Relaxed structures from a DFT study of SiI3CH3 adsorbed on Si-terminated ZrSi2(021) (axes c < a < b)

They can include metastable forms and reference structures, such as a clean host or a free molecule. Learned potentials proposed many of the starting structures, and made any amorphous part.

A slab (CH3I3Si37Zr18), relaxed in rev-vdW-DF2 with the first 30 atoms held:
62
Lattice="9.9472 0 0 -3.7619 9.2084 0 0 0 27.5" pbc="T T F"
Si 2.498 0.55 6
Si 4.559 3.619 6
Si 6.621 6.689 6
Si 7.399 1.712 6.352
Si -0.487 4.781 6.352
Si 1.575 7.851 6.352
Zr 9.669 0.187 7.045
Zr 1.783 3.256 7.045
Zr 3.845 6.326 7.045
Zr 4.782 1.242 7.301
Zr 6.844 4.311 7.301
Zr -1.041 7.381 7.301
Si -0.833 2.787 7.993
Si 1.229 5.856 7.993
Si 3.291 8.926 7.993
Si 2.007 0.879 8.345
Si 4.068 3.949 8.345
Si 6.13 7.018 8.345
Si 5.917 2.707 9.291
Si -1.969 5.777 9.291
Si 0.093 8.846 9.291
Si 8.756 0.8 9.642
Si 0.871 3.869 9.642
Si 2.932 6.939 9.642
Zr 3.141 2.345 10.335
Zr 5.202 5.414 10.335
Zr -2.683 8.484 10.335
Zr 6.14 0.33 10.591
Zr 8.202 3.4 10.591
Zr 0.316 6.469 10.591
Si 0.508 1.885 11.296
Si 2.581 4.954 11.274
Si 4.636 8.014 11.275
Si 5.408 3.064 11.666
Si -2.489 6.113 11.667
Si -0.422 9.19 11.654
Si 7.242 1.822 12.584
Si -0.646 4.882 12.582
Si 1.403 7.965 12.588
Si 2.257 2.953 12.996
Si 4.339 5.996 13.026
Si -3.575 9.068 13.01
Zr 4.562 1.392 13.623
Zr -1.261 7.523 13.629
Zr 6.643 4.448 13.683
Zr 1.68 5.567 13.86
Zr 3.727 8.617 13.852
Zr -0.394 2.487 13.962
Si 1.896 0.971 14.435
Si 3.868 4.059 14.547
Si 5.947 7.155 14.556
Si 6.984 1.932 14.904
Si -0.836 5.07 14.912
Si 1.203 8.101 14.925
I 0.165 2.044 16.985
I 6.802 4.601 17.643
H 6.595 0.92 17.709
Si 8.135 2.678 18.515
C 7.01 1.195 18.692
H 7.582 0.345 19.09
H 6.185 1.435 19.378
I -0.875 3.284 20.714

A slab (CH3I3Si37Zr18), relaxed in rev-vdW-DF2 with the first 30 atoms held:
62
Lattice="9.9472 0 0 -3.7619 9.2084 0 0 0 27.5" pbc="T T F"
Si 2.498 0.55 6
Si 4.559 3.619 6
Si 6.621 6.689 6
Si 7.399 1.712 6.352
Si -0.487 4.781 6.352
Si 1.575 7.851 6.352
Zr 9.669 0.187 7.045
Zr 1.783 3.256 7.045
Zr 3.845 6.326 7.045
Zr 4.782 1.242 7.301
Zr 6.844 4.311 7.301
Zr -1.041 7.381 7.301
Si -0.833 2.787 7.993
Si 1.229 5.856 7.993
Si 3.291 8.926 7.993
Si 2.007 0.879 8.345
Si 4.068 3.949 8.345
Si 6.13 7.018 8.345
Si 5.917 2.707 9.291
Si -1.969 5.777 9.291
Si 0.093 8.846 9.291
Si 8.756 0.8 9.642
Si 0.871 3.869 9.642
Si 2.932 6.939 9.642
Zr 3.141 2.345 10.335
Zr 5.202 5.414 10.335
Zr -2.683 8.484 10.335
Zr 6.14 0.33 10.591
Zr 8.202 3.4 10.591
Zr 0.316 6.469 10.591
Si 0.512 1.883 11.265
Si 2.571 4.951 11.289
Si 4.637 8.025 11.289
Si 5.399 3.051 11.662
Si -2.483 6.126 11.662
Si -0.411 9.185 11.654
Si 7.227 1.816 12.603
Si -0.648 4.901 12.603
Si 1.427 7.95 12.589
Si 2.223 2.922 12.984
Si 4.305 6.017 13.018
Si -3.565 9.115 12.984
Zr 4.561 1.388 13.645
Zr 6.621 4.462 13.631
Zr -1.26 7.531 13.645
Zr -0.401 2.496 13.853
Zr 1.675 5.557 13.927
Zr 3.736 8.626 13.927
Si 3.901 4 14.397
Si 6.019 7.153 14.398
Si 1.804 1.015 14.546
Si 7.006 2.005 14.939
Si -0.906 5.034 14.939
Si 1.16 8.129 14.912
I 1.812 5.231 17.155
I 4.088 8.619 17.157
I 5.929 4.925 17.366
Si 3.933 6.265 18.026
C 3.832 6.331 19.893
H 2.956 6.918 20.201
H 3.745 5.31 20.293
H 4.742 6.797 20.295

A slab (CH3I3Si37Zr18), relaxed in rev-vdW-DF2 with the first 30 atoms held:
62
Lattice="9.9472 0 0 -3.7619 9.2084 0 0 0 27.5" pbc="T T F"
Si 2.498 0.55 6
Si 4.559 3.619 6
Si 6.621 6.689 6
Si 7.399 1.712 6.352
Si -0.487 4.781 6.352
Si 1.575 7.851 6.352
Zr 9.669 0.187 7.045
Zr 1.783 3.256 7.045
Zr 3.845 6.326 7.045
Zr 4.782 1.242 7.301
Zr 6.844 4.311 7.301
Zr -1.041 7.381 7.301
Si -0.833 2.787 7.993
Si 1.229 5.856 7.993
Si 3.291 8.926 7.993
Si 2.007 0.879 8.345
Si 4.068 3.949 8.345
Si 6.13 7.018 8.345
Si 5.917 2.707 9.291
Si -1.969 5.777 9.291
Si 0.093 8.846 9.291
Si 8.756 0.8 9.642
Si 0.871 3.869 9.642
Si 2.932 6.939 9.642
Zr 3.141 2.345 10.335
Zr 5.202 5.414 10.335
Zr -2.683 8.484 10.335
Zr 6.14 0.33 10.591
Zr 8.202 3.4 10.591
Zr 0.316 6.469 10.591
Si 0.518 1.887 11.277
Si 2.573 4.948 11.278
Si 4.632 8.024 11.3
Si 5.402 3.044 11.659
Si -2.481 6.121 11.655
Si -0.414 9.195 11.659
Si 7.238 1.809 12.594
Si -0.656 4.895 12.591
Si 1.424 7.962 12.584
Si 2.274 2.926 13.021
Si 4.307 5.998 13.008
Si -3.562 9.092 13.006
Zr 4.577 1.377 13.649
Zr 6.626 4.455 13.623
Zr -1.255 7.53 13.622
Zr -0.383 2.496 13.863
Zr 1.666 5.554 13.867
Zr 3.732 8.625 13.976
Si 6.023 7.092 14.419
Si 3.882 4.076 14.55
Si 1.821 1 14.554
Si 7.028 2.003 14.92
Si -0.861 5.032 14.929
Si 1.167 8.082 14.923
I 4.44 8.097 16.963
H 6.142 2.126 17.66
I 0.548 8.304 18.341
C 6.587 1.805 18.614
H 7.612 2.199 18.686
Si 2.853 9.147 18.709
H 5.984 2.203 19.443
I 3.666 8.438 20.927

A slab (CH3I3Si37Zr18), relaxed in rev-vdW-DF2 with the first 30 atoms held:
62
Lattice="9.9472 0 0 -3.7619 9.2084 0 0 0 27.5" pbc="T T F"
Si 2.498 0.55 6
Si 4.559 3.619 6
Si 6.621 6.689 6
Si 7.399 1.712 6.352
Si -0.487 4.781 6.352
Si 1.575 7.851 6.352
Zr 9.669 0.187 7.045
Zr 1.783 3.256 7.045
Zr 3.845 6.326 7.045
Zr 4.782 1.242 7.301
Zr 6.844 4.311 7.301
Zr -1.041 7.381 7.301
Si -0.833 2.787 7.993
Si 1.229 5.856 7.993
Si 3.291 8.926 7.993
Si 2.007 0.879 8.345
Si 4.068 3.949 8.345
Si 6.13 7.018 8.345
Si 5.917 2.707 9.291
Si -1.969 5.777 9.291
Si 0.093 8.846 9.291
Si 8.756 0.8 9.642
Si 0.871 3.869 9.642
Si 2.932 6.939 9.642
Zr 3.141 2.345 10.335
Zr 5.202 5.414 10.335
Zr -2.683 8.484 10.335
Zr 6.14 0.33 10.591
Zr 8.202 3.4 10.591
Zr 0.316 6.469 10.591
Si 0.508 1.88 11.294
Si 2.576 4.957 11.294
Si 4.636 8.021 11.274
Si 5.409 3.057 11.654
Si -2.474 6.116 11.655
Si -0.423 9.184 11.654
Si 7.246 1.827 12.595
Si -0.638 4.883 12.592
Si 1.41 7.948 12.595
Si 2.24 2.95 12.99
Si 4.323 6.021 13.014
Si -3.578 9.068 13.013
Zr 4.556 1.394 13.605
Zr 6.629 4.457 13.639
Zr -1.257 7.526 13.638
Zr -0.387 2.491 13.945
Zr 1.671 5.555 13.945
Zr 3.725 8.633 13.857
Si 1.874 0.978 14.433
Si 3.927 4.034 14.434
Si 5.931 7.152 14.556
Si 6.974 1.962 14.926
Si -0.91 5.066 14.913
Si 1.182 8.149 14.926
H 3.375 2.188 16.86
I -0.357 2.228 17.215
I 1.925 5.627 17.212
C 3.198 2.305 17.941
Si 1.67 3.334 18.214
H 3.059 1.312 18.395
H 4.066 2.802 18.398
I 1.241 3.627 20.618

A slab (CH3I3Si37Zr18), relaxed in rev-vdW-DF2 with the first 30 atoms held:
62
Lattice="9.9472 0 0 -3.7619 9.2084 0 0 0 27.5" pbc="T T F"
Si 2.498 0.55 6
Si 4.559 3.619 6
Si 6.621 6.689 6
Si 7.399 1.712 6.352
Si -0.487 4.781 6.352
Si 1.575 7.851 6.352
Zr 9.669 0.187 7.045
Zr 1.783 3.256 7.045
Zr 3.845 6.326 7.045
Zr 4.782 1.242 7.301
Zr 6.844 4.311 7.301
Zr -1.041 7.381 7.301
Si -0.833 2.787 7.993
Si 1.229 5.856 7.993
Si 3.291 8.926 7.993
Si 2.007 0.879 8.345
Si 4.068 3.949 8.345
Si 6.13 7.018 8.345
Si 5.917 2.707 9.291
Si -1.969 5.777 9.291
Si 0.093 8.846 9.291
Si 8.756 0.8 9.642
Si 0.871 3.869 9.642
Si 2.932 6.939 9.642
Zr 3.141 2.345 10.335
Zr 5.202 5.414 10.335
Zr -2.683 8.484 10.335
Zr 6.14 0.33 10.591
Zr 8.202 3.4 10.591
Zr 0.316 6.469 10.591
Si 0.515 1.888 11.264
Si 2.582 4.948 11.273
Si 4.632 8.017 11.264
Si 3.335 0.005 11.68
Si 5.381 3.067 11.702
Si 7.442 6.119 11.68
Si 7.207 1.841 12.592
Si -0.672 4.897 12.586
Si 1.397 7.979 12.586
Si -3.589 9.093 12.925
Si 2.228 2.908 12.999
Si 4.336 6.046 12.999
Zr -1.269 7.534 13.643
Zr 4.552 1.399 13.743
Zr 6.612 4.465 13.743
Zr -0.405 2.492 13.849
Zr 3.725 8.641 13.848
Zr 1.666 5.562 13.854
Si 3.846 4.098 14.435
Si 1.738 0.933 14.502
Si 5.979 7.247 14.501
Si 7.056 1.942 14.927
Si -0.828 5.034 14.922
Si 1.213 8.071 14.922
I 3.731 1.708 16.925
I 6.012 5.114 16.926
H 7.543 1.638 17.681
Si 5.518 2.977 18.215
C 7.041 1.962 18.603
H 6.743 1.078 19.186
H 7.735 2.572 19.201
I 4.476 3.673 20.343
